Relaxed structures: NiSi on ZnTe(110)

The contact is strained to fit the semiconductor's face, in one or more orientations, and the learned potential PET-MAD chose the terminations. DFT then relaxed each cell, with the semiconductor's middle held.

A periodic cell with two interfaces (Ni30Si24Te26Zn26), relaxed in r2SCAN:
106
Lattice="0 6.1147 0 -8.6474 0 0 -1.4811 2.0619 40.2423" pbc="T T T"
Te -6.486 1.529 1.081
Te -2.162 1.529 1.081
Zn -8.647 6.115 1.081
Zn -4.324 6.115 1.081
Zn -6.486 3.057 3.243
Zn -2.162 3.057 3.243
Te -8.647 4.586 3.243
Te -4.324 4.586 3.243
Te -6.486 1.529 5.405
Te -2.162 1.529 5.405
Zn -8.647 6.115 5.405
Zn -4.324 6.115 5.405
Zn -2.184 3.095 7.532
Te -8.638 4.579 7.547
Zn -6.469 3.047 7.582
Te -4.339 4.61 7.592
Zn -8.664 6.193 9.642
Te -2.195 1.537 9.654
Te -6.469 1.536 9.771
Zn -4.323 6.089 9.811
Zn -2.183 3.115 11.74
Zn -6.48 3.217 11.798
Te -8.68 4.659 11.756
Te -4.294 4.635 12.043
Te -1.891 1.574 13.91
Zn -8.964 5.545 14.258
Te -6.868 2.692 14.508
Zn -4.246 4.997 14.874
Ni -3.715 1.153 15.541
Ni -0.687 3.219 15.467
Ni -6.67 5.077 15.553
Ni -7.975 1.058 16.125
Ni -5.111 3.115 16.223
Ni -2.155 5.203 16.155
Si -2.796 3.042 16.458
Si -5.683 6.905 16.576
Si -8.585 4.963 16.698
Si -8.948 2.491 17.604
Si -3.201 6.564 17.602
Si -6.097 4.48 17.692
Ni -6.623 2.178 18.201
Ni -3.763 4.267 18.155
Ni -0.849 6.369 18.159
Ni -2.317 2.256 18.744
Ni -5.183 6.294 18.821
Ni -8.075 4.253 18.862
Si -4.648 2.482 19.311
Si -1.778 4.554 19.298
Si -7.532 6.563 19.369
Si -1.369 7.027 20.332
Si -7.123 2.88 20.388
Si -4.229 4.949 20.359
Ni -0.835 3.179 20.83
Ni -3.692 1.145 20.863
Ni -6.571 5.187 20.867
Ni -5.123 3.167 21.532
Ni -2.254 5.238 21.516
Ni -8.044 1.104 21.552
Si -2.804 2.955 22.042
Si -8.564 4.927 22.018
Si -5.681 6.982 22.024
Si -8.987 2.502 23.025
Si -6.093 4.512 23.073
Si -3.214 6.583 23.081
Ni -0.881 6.294 23.541
Ni -6.63 2.212 23.566
Ni -3.758 4.296 23.633
Ni -2.305 2.291 24.223
Ni -8.066 4.224 24.196
Ni -5.204 6.302 24.228
Si -7.541 6.519 24.699
Si -4.652 2.492 24.78
Si -1.751 4.531 24.791
Si -1.394 7.005 25.697
Si -7.133 2.834 25.812
Si -4.245 5.079 25.931
Ni -6.562 5.158 26.177
Ni -3.612 7.245 26.235
Ni -9.427 3.098 26.265
Ni -5.163 3.192 26.844
Ni -8.119 7.124 26.836
Ni -2.144 5.261 26.928
Zn -5.697 7.04 27.525
Te -8.333 4.739 27.883
Zn -1.786 1.479 28.131
Te -3.358 3.626 28.493
Te -5.777 6.695 30.363
Zn -7.952 5.261 30.602
Te -1.504 6.705 30.634
Zn -3.667 5.174 30.655
Zn -5.812 2.011 32.618
Te -7.943 3.597 32.644
Zn -1.485 2.139 32.737
Te -3.677 3.576 32.727
Zn -7.967 5.119 34.838
Zn -3.643 5.119 34.838
Te -5.805 6.648 34.838
Te -1.481 6.648 34.838
Zn -5.805 2.062 36.999
Zn -1.481 2.062 36.999
Te -7.967 3.591 36.999
Te -3.643 3.591 36.999
Zn -7.967 5.119 39.161
Zn -3.643 5.119 39.161
Te -5.805 6.648 39.161
Te -1.481 6.648 39.161

A periodic cell with two interfaces (Ni50Si48Te39Zn39), relaxed in r2SCAN:
176
Lattice="4.3237 6.1147 0 -8.6474 6.1147 0 3.116 1.7532 43.0519" pbc="T T T"
Zn -4.324 6.115 1.081
Zn 0 6.115 1.081
Zn 4.324 6.115 1.081
Te -6.486 7.643 1.081
Te -2.162 7.643 1.081
Te 2.162 7.643 1.081
Zn -2.162 3.057 3.243
Zn 2.162 3.057 3.243
Te -4.324 4.586 3.243
Te 0 4.586 3.243
Zn -2.162 9.172 3.243
Te -4.324 10.701 3.243
Zn -4.324 6.115 5.405
Zn 0 6.115 5.405
Zn 4.324 6.115 5.405
Te -6.486 7.643 5.405
Te -2.162 7.643 5.405
Te 2.162 7.643 5.405
Zn 2.2 3.085 7.539
Te 0.011 4.583 7.529
Zn -2.144 3.055 7.567
Te -4.336 4.526 7.552
Zn -2.203 9.154 7.598
Te -4.311 10.747 7.59
Zn -0.062 6.207 9.632
Zn 4.324 6.319 9.629
Zn -4.341 5.97 9.731
Te -6.38 7.636 9.665
Te -2.26 7.616 9.805
Te 2.096 7.706 9.771
Te -0.095 4.268 11.431
Zn 2.406 3.098 11.769
Te -4.431 11.192 11.963
Te -4.672 4.558 12.161
Zn -2.144 8.189 12.39
Zn 2.268 8.272 12.479
Ni 0.722 6.165 12.887
Ni 0.101 8.488 13.723
Ni -2.654 10.389 13.661
Ni -3.518 6.269 13.828
Ni 3.038 6.327 13.818
Ni -0.711 4.255 13.916
Si -1.228 6.521 13.934
Si -4.087 8.51 13.945
Si 1.665 4.416 14.001
Ni -6.327 8.369 14.02
Si 0.016 2.025 14.477
Si -5.784 6.142 14.544
Si -2.931 4.101 14.585
Si 1.679 7.561 15.123
Si -1.167 9.62 15.243
Si -3.959 11.68 15.168
Si -0.026 5.136 15.946
Si -2.91 7.155 15.876
Ni 2.32 5.333 16.035
Ni -0.598 7.4 16.004
Si -5.723 9.222 16.011
Ni -3.426 9.436 16.003
Ni 1.568 1.231 16.134
Ni -1.314 3.226 16.078
Ni -4.24 5.306 16.106
Ni 1.049 3.554 17.424
Ni 4.622 5.518 17.448
Ni -1.875 5.591 17.412
Ni -4.718 7.615 17.428
Ni 1.697 7.573 17.415
Si 4.036 7.786 17.537
Ni -1.166 9.61 17.492
Si 1.154 9.836 17.554
Si -1.717 11.875 17.587
Si 2.33 5.367 18.28
Si -0.58 7.402 18.266
Si -3.45 9.426 18.274
Si 2.626 2.715 18.896
Si -0.28 4.764 18.867
Si -3.152 6.805 18.906
Si 2.315 8.421 19.547
Si 5.21 6.384 19.577
Si -0.565 10.466 19.587
Ni 0.313 2.528 19.655
Ni -2.565 4.571 19.673
Ni -5.447 6.61 19.701
Ni 1.003 6.569 19.731
Ni 3.898 4.533 19.761
Ni -1.878 8.603 19.77
Ni -0.277 4.758 21.122
Ni 3.355 6.845 21.064
Ni 0.481 8.879 21.054
Ni -2.4 10.914 21.1
Ni 2.61 2.723 21.161
Ni -3.155 6.8 21.166
Si -0.834 7.016 21.247
Si 2.039 4.986 21.256
Si -3.715 9.058 21.275
Si 0.311 2.549 21.93
Si -2.568 4.565 21.934
Si -5.439 6.611 21.964
Si 4.925 6.017 22.546
Si 2.054 8.054 22.552
Si -0.81 10.087 22.551
Si 0.332 5.605 23.25
Si 3.232 3.576 23.293
Si -2.57 7.662 23.309
Ni -0.223 7.874 23.326
Ni 1.885 1.708 23.416
Ni -0.995 3.755 23.406
Ni -3.856 5.777 23.432
Ni 2.637 5.848 23.358
Ni -3.104 9.918 23.398
Ni 1.42 4.04 24.696
Ni -1.47 6.093 24.734
Ni 4.928 6.058 24.786
Ni 2.051 8.054 24.822
Ni -4.387 8.191 24.803
Ni -0.796 10.089 24.805
Si 4.365 8.31 24.879
Si 1.539 10.336 24.944
Si -1.375 12.39 24.909
Si -0.215 7.883 25.557
Si 2.622 5.852 25.652
Si -3.006 10.059 25.671
Si 0.147 5.246 26.281
Si -2.772 7.237 26.321
Si 2.834 3.332 26.567
Si -0.152 11.018 26.84
Ni 0.61 3.089 26.857
Si 5.577 7.026 26.858
Ni -5.117 7.066 26.932
Si 2.723 8.925 26.902
Ni -2.122 5.073 26.982
Ni 4.278 5.219 27.056
Ni 1.266 7.151 27.143
Ni -1.338 9.06 27.095
Ni -3.784 8.963 27.389
Zn 0.835 9.497 28.448
Te -1.062 6.97 28.604
Zn -2.639 10.682 28.742
Zn 1.377 4.064 28.826
Te 2.911 6.224 28.923
Te -5.157 6.41 29.368
Te 1.015 9.317 31.087
Zn 3.123 7.734 31.166
Zn -1.246 7.966 31.228
Te -3.331 9.546 31.165
Te 0.878 3.239 31.259
Zn -5.502 8.06 31.319
Te -1.216 6.337 33.294
Zn 0.955 10.934 33.262
Zn 0.939 4.816 33.363
Te 3.122 6.289 33.357
Zn -3.307 10.965 33.357
Te -1.164 12.498 33.369
Te 0.952 9.403 35.447
Te 0.95 3.271 35.504
Zn -5.508 7.889 35.517
Zn -1.208 7.863 35.474
Zn 3.104 7.866 35.482
Te -3.35 9.409 35.498
Zn 0.954 4.81 37.647
Te -1.208 6.339 37.647
Te 3.116 6.339 37.647
Zn -3.37 10.925 37.647
Zn 0.954 10.925 37.647
Te -1.208 12.454 37.647
Te 0.954 3.282 39.809
Zn -5.531 7.868 39.809
Zn -1.208 7.868 39.809
Zn 3.116 7.868 39.809
Te -3.37 9.396 39.809
Te 0.954 9.396 39.809
Zn 0.954 4.81 41.971
Te -1.208 6.339 41.971
Te 3.116 6.339 41.971
Zn -3.37 10.925 41.971
Zn 0.954 10.925 41.971
Te -1.208 12.454 41.971
